Relaxed surfaces of NiTe2 (P-3m1)

Miller indices refer to the conventional cell with roughly a = 3.9 Å, c = 5.5 Å. A slab's termination, or an adsorbate's site, needn't be the most stable one. Unless it was free, the lattice is the bulk crystal's, which may come from another functional.

A (0001) slab (3 Ni and 6 Te atoms), relaxed in r2SCAN:
9
Lattice="3.8615 0 0 -1.9308 3.3442 0 0 0 27.7257" pbc="T T F"
Te 1.931 1.115 7.186
Ni 0 0 8.503
Te 0 2.229 9.788
Te 1.931 1.115 12.553
Ni 0 0 13.863
Te 0 2.229 15.173
Te 1.931 1.115 17.937
Ni 0 0 19.223
Te 0 2.229 20.54

A (20-21) slab (20 Ni and 40 Te atoms), relaxed in r2SCAN:
60
Lattice="7.7231 0 0 1.9308 11.3691 0 0 0 28.9438" pbc="T T F"
Te 1.354 0.632 6.96
Te 6.301 0.911 7.277
Te 1.938 9.073 7.37
Te 5.786 9.257 7.365
Te 5.769 6.469 8.046
Te 1.915 6.298 8.129
Ni 3.795 10.172 8.762
Ni 7.777 10.184 8.753
Te 3.883 3.469 9.147
Te 7.691 3.452 9.164
Ni 3.893 5.991 9.623
Ni 7.654 5.975 9.605
Te 5.783 11.213 10.108
Te 1.925 11.151 10.248
Ni 1.951 4.314 10.631
Ni 5.788 4.285 10.643
Te 3.848 8.376 10.575
Te 7.717 8.372 10.564
Te 7.731 5.225 12.038
Ni 1.925 9.336 12.026
Ni 5.786 9.385 11.96
Te 3.886 5.256 12.074
Te 1.94 2.284 12.21
Te 5.787 2.254 12.219
Te 3.862 10.385 13.369
Te 7.712 10.354 13.378
Ni 3.869 3.13 13.666
Ni 7.718 3.109 13.668
Te 1.937 7.572 13.843
Te 5.785 7.6 13.809
Te 1.926 4.066 15.05
Te 5.802 4.038 15.084
Ni 3.868 8.53 15.225
Ni 7.717 8.508 15.227
Te 3.875 1.285 15.515
Te 7.725 1.254 15.524
Te 1.923 9.355 16.683
Te 5.799 9.385 16.674
Te 7.701 6.383 16.819
Ni 1.938 2.302 16.867
Ni 5.801 2.253 16.933
Te 3.855 6.413 16.855
Te 3.869 3.266 18.328
Te 7.739 3.262 18.318
Ni 1.912 7.324 18.262
Ni 5.798 7.354 18.25
Te 1.939 0.488 18.645
Te 5.804 0.425 18.784
Ni 7.694 5.647 19.27
Ni 3.932 5.663 19.288
Te 3.895 8.186 19.728
Te 7.704 8.169 19.746
Ni 3.809 1.455 20.14
Ni 7.791 1.466 20.131
Te 5.817 5.169 20.847
Te 1.948 5.34 20.764
Te 5.801 2.382 21.528
Te 1.925 2.566 21.523
Te 5.285 10.727 21.616
Te 2.509 11.006 21.933

A (01-11) slab (6 Ni and 12 Te atoms), relaxed in r2SCAN:
18
Lattice="3.8615 0 0 -1.9308 6.3798 0 0 0 29.0356" pbc="T T F"
Te -0.002 4.637 7.329
Te 1.928 1.437 7.647
Ni 1.928 6.185 7.723
Te 3.86 0.001 10.226
Ni 1.929 1.691 10.254
Te -0.003 3.41 10.405
Te 1.933 1.892 12.811
Ni 0.001 3.526 13.076
Te 1.93 5.196 13.325
Te 0.001 3.569 15.711
Ni 1.93 5.239 15.96
Te 1.929 0.493 16.225
Te 1.934 5.355 18.63
Ni 1.933 0.694 18.782
Te 0.001 2.384 18.809
Ni 0.002 2.58 21.312
Te 1.933 0.948 21.389
Te 1.933 4.128 21.707

A (01-12) slab (8 Ni and 16 Te atoms), relaxed in r2SCAN:
24
Lattice="3.8615 0 0 0 8.617 0 0 0 29.6317" pbc="T T F"
Te 1.931 1.56 7.201
Ni 0 0.02 7.769
Te 1.931 7.037 7.798
Te 0 4.307 9.16
Ni 1.931 2.625 9.59
Te 0 1.017 10.063
Te 1.931 6.933 11.268
Ni 0 5.248 11.564
Te 1.931 3.595 11.934
Te 0 0.871 13.446
Ni 1.931 7.797 13.729
Te 0 6.13 13.983
Te 1.931 3.423 15.648
Ni 0 1.756 15.903
Te 1.931 0.065 16.186
Te 0 5.957 17.697
Ni 1.931 4.305 18.067
Te 0 2.619 18.364
Te 1.931 8.535 19.569
Ni 0 6.928 20.042
Te 1.931 5.246 20.472
Te 0 2.516 21.834
Ni 1.931 0.916 21.863
Te 0 7.993 22.431
